Relaxed surfaces of MgCr2Pt9 (Cmmm)

Miller indices refer to the conventional cell with roughly a = 16.6 Å, b = 5.5 Å, c = 3.9 Å. A slab's termination, or an adsorbate's site, needn't be the most stable one. Unless it was free, the lattice is the bulk crystal's, which may come from another functional.

A (021) slab with O added as an adsorbate (16 Cr, 8 Mg, 1 O and 72 Pt atoms, net moment 2.4 μB), relaxed in RPBE with the first 48 atoms held:
97
Lattice="9.6808 0 0 0 16.8136 0 0 0 21.2022" pbc="T T F"
Mg 3.22 0 5.754
Mg 8.06 8.407 5.754
Pt 8.073 0 5.933
Pt 0.758 1.402 5.936
Cr 8.082 2.799 5.94
Cr 3.241 5.608 5.94
Pt 5.598 7.004 5.936
Pt 3.233 8.407 5.933
Pt 5.598 9.809 5.936
Cr 3.241 11.206 5.94
Cr 8.082 14.015 5.94
Pt 0.758 15.411 5.936
Pt 5.661 1.443 5.953
Pt 3.256 2.842 5.958
Pt 0.804 4.219 5.953
Pt 5.645 4.188 5.953
Pt 8.096 5.565 5.958
Pt 0.821 6.964 5.953
Pt 0.821 9.849 5.953
Pt 8.096 11.249 5.958
Pt 0.804 12.594 5.953
Pt 5.645 12.626 5.953
Pt 3.256 13.972 5.958
Pt 5.661 15.371 5.953
Mg 0.001 0 8.176
Pt 4.828 0 8.222
Pt 2.439 1.416 8.221
Pt 7.245 1.416 8.222
Pt 0.016 2.818 8.242
Cr 4.839 2.795 8.156
Pt 2.422 4.2 8.239
Pt 7.263 4.207 8.239
Pt 4.856 5.588 8.242
Cr 9.679 5.612 8.156
Pt 2.405 6.991 8.222
Pt 7.28 6.99 8.221
Mg 4.842 8.407 8.176
Pt 9.669 8.407 8.222
Pt 2.405 9.823 8.222
Pt 7.28 9.823 8.221
Pt 4.856 11.225 8.242
Cr 9.679 11.202 8.156
Pt 2.422 12.614 8.239
Pt 7.263 12.607 8.239
Pt 0.016 13.995 8.242
Cr 4.839 14.018 8.156
Pt 2.439 15.397 8.221
Pt 7.245 15.398 8.222
Pt 1.631 0.007 10.48
Pt 4.03 1.415 10.48
Pt 8.883 1.432 10.492
Cr 1.623 2.792 10.531
Pt 6.46 2.824 10.464
Pt 4.042 4.198 10.459
Pt 8.871 4.189 10.474
Pt 1.6 5.582 10.455
Cr 6.461 5.61 10.534
Pt 4.05 6.989 10.478
Pt 8.859 6.982 10.482
Mg 1.617 8.405 10.524
Pt 6.473 8.403 10.477
Pt 4.056 9.822 10.48
Pt 8.86 9.82 10.48
Pt 1.602 11.224 10.457
Cr 6.461 11.201 10.544
Pt 4.037 12.613 10.462
Pt 8.877 12.604 10.462
Cr 1.622 14.016 10.541
Pt 6.444 13.993 10.455
Pt 4.019 15.396 10.478
Pt 8.896 15.398 10.481
Mg 6.461 16.808 10.512
Pt 0.788 1.449 12.734
Pt 5.739 1.416 12.742
Pt 3.207 2.837 12.731
Pt 0.811 4.179 12.732
Pt 5.659 4.211 12.733
Pt 8.045 5.535 12.727
Pt 5.644 6.958 12.735
Pt 5.646 9.845 12.745
Pt 8.049 11.242 12.742
Pt 0.818 12.628 12.745
Pt 5.66 12.595 12.745
Pt 3.209 13.974 12.742
Pt 0.809 15.371 12.742
Pt 8.075 0.008 12.754
Cr 3.222 5.599 12.761
Pt 0.87 6.997 12.757
Pt 3.233 8.404 12.765
Pt 0.865 9.805 12.762
Cr 3.221 11.204 12.759
Cr 8.063 14.011 12.763
Pt 5.707 15.416 12.752
Mg 3.249 0.007 12.943
Mg 8.085 8.39 12.944
Cr 8.071 2.762 13.148
O 8.088 2.822 14.711

A (021) slab (16 Cr, 8 Mg and 72 Pt atoms), relaxed in RPBE with the first 48 atoms held:
96
Lattice="9.6808 0 0 0 16.8136 0 0 0 21.2022" pbc="T T F"
Mg 3.22 0 5.754
Mg 8.06 8.407 5.754
Pt 8.073 0 5.933
Pt 0.758 1.402 5.936
Cr 8.082 2.799 5.94
Cr 3.241 5.608 5.94
Pt 5.598 7.004 5.936
Pt 3.233 8.407 5.933
Pt 5.598 9.809 5.936
Cr 3.241 11.206 5.94
Cr 8.082 14.015 5.94
Pt 0.758 15.411 5.936
Pt 5.661 1.443 5.953
Pt 3.256 2.842 5.958
Pt 0.804 4.219 5.953
Pt 5.645 4.188 5.953
Pt 8.096 5.565 5.958
Pt 0.821 6.964 5.953
Pt 0.821 9.849 5.953
Pt 8.096 11.249 5.958
Pt 0.804 12.594 5.953
Pt 5.645 12.626 5.953
Pt 3.256 13.972 5.958
Pt 5.661 15.371 5.953
Mg 0.001 0 8.176
Pt 4.828 0 8.222
Pt 2.439 1.416 8.221
Pt 7.245 1.416 8.222
Pt 0.016 2.818 8.242
Cr 4.839 2.795 8.156
Pt 2.422 4.2 8.239
Pt 7.263 4.207 8.239
Pt 4.856 5.588 8.242
Cr 9.679 5.612 8.156
Pt 2.405 6.991 8.222
Pt 7.28 6.99 8.221
Mg 4.842 8.407 8.176
Pt 9.669 8.407 8.222
Pt 2.405 9.823 8.222
Pt 7.28 9.823 8.221
Pt 4.856 11.225 8.242
Cr 9.679 11.202 8.156
Pt 2.422 12.614 8.239
Pt 7.263 12.607 8.239
Pt 0.016 13.995 8.242
Cr 4.839 14.018 8.156
Pt 2.439 15.397 8.221
Pt 7.245 15.398 8.222
Pt 1.63 0 10.478
Mg 6.459 0 10.525
Pt 4.02 1.416 10.48
Pt 8.894 1.417 10.481
Cr 1.621 2.795 10.545
Pt 6.443 2.819 10.457
Pt 4.036 4.199 10.462
Pt 8.877 4.207 10.462
Pt 1.602 5.588 10.457
Cr 6.462 5.611 10.545
Pt 4.054 6.99 10.481
Pt 8.86 6.99 10.48
Mg 1.619 8.407 10.525
Pt 6.471 8.407 10.478
Pt 4.054 9.823 10.481
Pt 8.86 9.823 10.481
Pt 1.602 11.225 10.457
Cr 6.461 11.202 10.545
Pt 4.036 12.614 10.462
Pt 8.876 12.606 10.462
Cr 1.621 14.019 10.545
Pt 6.442 13.995 10.457
Pt 4.019 15.397 10.481
Pt 8.894 15.397 10.481
Pt 0.803 1.442 12.746
Pt 3.206 2.842 12.743
Pt 0.817 4.187 12.746
Pt 5.656 4.22 12.746
Pt 8.047 5.565 12.743
Pt 5.644 6.965 12.747
Pt 5.644 9.849 12.747
Pt 8.046 11.249 12.744
Pt 0.816 12.627 12.746
Pt 5.656 12.594 12.746
Pt 3.206 13.972 12.743
Pt 0.803 15.372 12.746
Pt 8.071 0.001 12.767
Pt 5.705 1.402 12.763
Cr 8.06 2.8 12.761
Cr 3.22 5.606 12.761
Pt 0.865 7.005 12.763
Pt 3.232 8.407 12.768
Pt 0.864 9.809 12.763
Cr 3.219 11.207 12.761
Cr 8.06 14.015 12.761
Pt 5.704 15.412 12.763
Mg 3.242 0 12.948
Mg 8.083 8.407 12.949

A (021) slab with CO added as an adsorbate (1 C, 16 Cr, 8 Mg, 1 O and 72 Pt atoms, net moment 0.2 μB), relaxed in RPBE with the first 48 atoms held:
98
Lattice="9.6808 0 0 0 16.8136 0 0 0 21.2022" pbc="T T F"
Mg 3.22 0 5.754
Mg 8.06 8.407 5.754
Pt 8.073 0 5.933
Pt 0.758 1.402 5.936
Cr 8.082 2.799 5.94
Cr 3.241 5.608 5.94
Pt 5.598 7.004 5.936
Pt 3.233 8.407 5.933
Pt 5.598 9.809 5.936
Cr 3.241 11.206 5.94
Cr 8.082 14.015 5.94
Pt 0.758 15.411 5.936
Pt 5.661 1.443 5.953
Pt 3.256 2.842 5.958
Pt 0.804 4.219 5.953
Pt 5.645 4.188 5.953
Pt 8.096 5.565 5.958
Pt 0.821 6.964 5.953
Pt 0.821 9.849 5.953
Pt 8.096 11.249 5.958
Pt 0.804 12.594 5.953
Pt 5.645 12.626 5.953
Pt 3.256 13.972 5.958
Pt 5.661 15.371 5.953
Mg 0.001 0 8.176
Pt 4.828 0 8.222
Pt 2.439 1.416 8.221
Pt 7.245 1.416 8.222
Pt 0.016 2.818 8.242
Cr 4.839 2.795 8.156
Pt 2.422 4.2 8.239
Pt 7.263 4.207 8.239
Pt 4.856 5.588 8.242
Cr 9.679 5.612 8.156
Pt 2.405 6.991 8.222
Pt 7.28 6.99 8.221
Mg 4.842 8.407 8.176
Pt 9.669 8.407 8.222
Pt 2.405 9.823 8.222
Pt 7.28 9.823 8.221
Pt 4.856 11.225 8.242
Cr 9.679 11.202 8.156
Pt 2.422 12.614 8.239
Pt 7.263 12.607 8.239
Pt 0.016 13.995 8.242
Cr 4.839 14.018 8.156
Pt 2.439 15.397 8.221
Pt 7.245 15.398 8.222
Pt 1.635 0.001 10.477
Mg 6.461 -0.001 10.524
Pt 4.021 1.418 10.477
Pt 8.894 1.413 10.478
Cr 1.62 2.793 10.541
Pt 6.44 2.818 10.455
Pt 4.034 4.204 10.46
Pt 8.874 4.201 10.459
Pt 1.597 5.586 10.456
Cr 6.451 5.617 10.539
Pt 4.033 7.003 10.504
Pt 8.858 6.987 10.478
Pt 6.47 8.408 10.48
Pt 4.046 9.809 10.493
Pt 8.881 9.815 10.497
Pt 1.6 11.21 10.473
Cr 6.466 11.194 10.539
Pt 4.035 12.609 10.462
Pt 8.879 12.603 10.462
Cr 1.622 14.015 10.54
Pt 6.443 13.996 10.453
Pt 4.023 15.397 10.475
Pt 8.898 15.397 10.479
Mg 1.619 8.409 10.579
Pt 0.8 1.434 12.745
Pt 3.2 2.832 12.741
Pt 0.8 4.163 12.745
Pt 5.644 4.212 12.744
Cr 3.219 5.573 12.745
Pt 8.021 5.551 12.736
Pt 5.657 9.856 12.745
Pt 8.059 11.242 12.746
Cr 3.263 11.269 12.723
Pt 0.82 12.648 12.746
Pt 5.679 12.599 12.743
Pt 3.214 13.986 12.741
Pt 0.809 15.381 12.745
Pt 8.072 0 12.768
Pt 5.703 1.397 12.761
Cr 8.052 2.792 12.76
Pt 0.823 6.94 12.775
Pt 5.629 6.96 12.752
Cr 8.066 14.018 12.757
Pt 5.709 15.411 12.762
Pt 3.241 8.381 12.913
Mg 8.067 8.392 12.941
Pt 0.838 9.818 12.9
Mg 3.245 0.003 12.954
C 2.031 9.108 14.378
O 2.039 9.119 15.562

A (021) slab with CO added as an adsorbate (1 C, 16 Cr, 8 Mg, 1 O and 72 Pt atoms, net moment 0.9 μB), relaxed in RPBE with the first 48 atoms held:
98
Lattice="9.6808 0 0 0 16.8136 0 0 0 21.2022" pbc="T T F"
Mg 3.22 0 5.754
Mg 8.06 8.407 5.754
Pt 8.073 0 5.933
Pt 0.758 1.402 5.936
Cr 8.082 2.799 5.94
Cr 3.241 5.608 5.94
Pt 5.598 7.004 5.936
Pt 3.233 8.407 5.933
Pt 5.598 9.809 5.936
Cr 3.241 11.206 5.94
Cr 8.082 14.015 5.94
Pt 0.758 15.411 5.936
Pt 5.661 1.443 5.953
Pt 3.256 2.842 5.958
Pt 0.804 4.219 5.953
Pt 5.645 4.188 5.953
Pt 8.096 5.565 5.958
Pt 0.821 6.964 5.953
Pt 0.821 9.849 5.953
Pt 8.096 11.249 5.958
Pt 0.804 12.594 5.953
Pt 5.645 12.626 5.953
Pt 3.256 13.972 5.958
Pt 5.661 15.371 5.953
Mg 0.001 0 8.176
Pt 4.828 0 8.222
Pt 2.439 1.416 8.221
Pt 7.245 1.416 8.222
Pt 0.016 2.818 8.242
Cr 4.839 2.795 8.156
Pt 2.422 4.2 8.239
Pt 7.263 4.207 8.239
Pt 4.856 5.588 8.242
Cr 9.679 5.612 8.156
Pt 2.405 6.991 8.222
Pt 7.28 6.99 8.221
Mg 4.842 8.407 8.176
Pt 9.669 8.407 8.222
Pt 2.405 9.823 8.222
Pt 7.28 9.823 8.221
Pt 4.856 11.225 8.242
Cr 9.679 11.202 8.156
Pt 2.422 12.614 8.239
Pt 7.263 12.607 8.239
Pt 0.016 13.995 8.242
Cr 4.839 14.018 8.156
Pt 2.439 15.397 8.221
Pt 7.245 15.398 8.222
Pt 1.632 0.001 10.478
Mg 6.459 0.004 10.525
Pt 4.016 1.424 10.482
Pt 8.894 1.417 10.482
Cr 1.62 2.796 10.543
Pt 6.442 2.825 10.457
Pt 4.035 4.209 10.474
Pt 8.882 4.207 10.462
Pt 1.608 5.586 10.465
Cr 6.466 5.612 10.542
Pt 4.052 6.99 10.488
Pt 8.868 6.993 10.484
Mg 1.619 8.41 10.521
Pt 6.473 8.402 10.483
Pt 4.053 9.82 10.483
Pt 8.86 9.825 10.479
Pt 1.602 11.228 10.456
Cr 6.462 11.202 10.544
Pt 4.036 12.615 10.463
Pt 8.878 12.608 10.461
Cr 1.622 14.021 10.545
Pt 6.442 13.996 10.456
Pt 4.021 15.4 10.479
Pt 8.895 15.399 10.48
Pt 0.806 1.446 12.746
Pt 3.206 2.851 12.738
Pt 0.816 4.186 12.742
Pt 5.661 4.222 12.743
Pt 8.047 5.564 12.744
Pt 5.648 6.965 12.744
Pt 5.65 9.853 12.744
Pt 8.049 11.251 12.743
Pt 0.819 12.628 12.745
Pt 5.659 12.596 12.745
Pt 3.209 13.979 12.742
Pt 0.804 15.374 12.745
Pt 8.074 0 12.768
Pt 5.709 1.406 12.761
Cr 8.063 2.803 12.76
Cr 3.23 5.63 12.766
Pt 0.87 7.007 12.754
Pt 3.235 8.416 12.764
Pt 0.865 9.811 12.761
Cr 3.222 11.209 12.758
Cr 8.061 14.016 12.759
Pt 5.706 15.415 12.762
Mg 3.245 0.008 12.95
Mg 8.086 8.406 12.955
C 3.214 5.674 14.71
O 3.202 5.693 15.865
